Relaxed structures from a DFT study of the gas-phase abstraction ReF6 + SiH3 → ReF5 + SiH3F

They can include metastable forms and fragments. Learned potentials proposed many of the starting structures.

The products' complex (6 F, 3 H, 1 Re and 1 Si atoms, triplet), relaxed in ωB97X-D3(BJ):
11
pbc="F F F"
Re -0.082 0.29 1.381
F 0.062 2.065 0.855
F -1.003 0.711 2.935
F -1.611 0.159 0.304
F 0.929 -0.201 -0.476
F -0.204 -1.537 1.68
F 1.551 0.368 2.242
Si 0.196 -0.424 -1.972
H -0.686 -1.591 -1.82
H -0.499 0.838 -2.272
H 1.347 -0.678 -2.858

The reactants' complex (6 F, 3 H, 1 Re and 1 Si atoms, triplet), relaxed in ωB97X-D3(BJ):
11
pbc="F F F"
Re 0.129 -0.175 1.618
F -1.418 -0.606 0.756
F -0.844 0.513 3.025
F 0.075 -1.829 2.39
F 1.102 -0.863 0.208
F 1.677 0.253 2.478
F 0.185 1.477 0.845
Si -0.44 0.466 -2.618
H 0.935 0.941 -2.315
H -0.568 -0.996 -2.379
H -0.834 0.817 -4.008
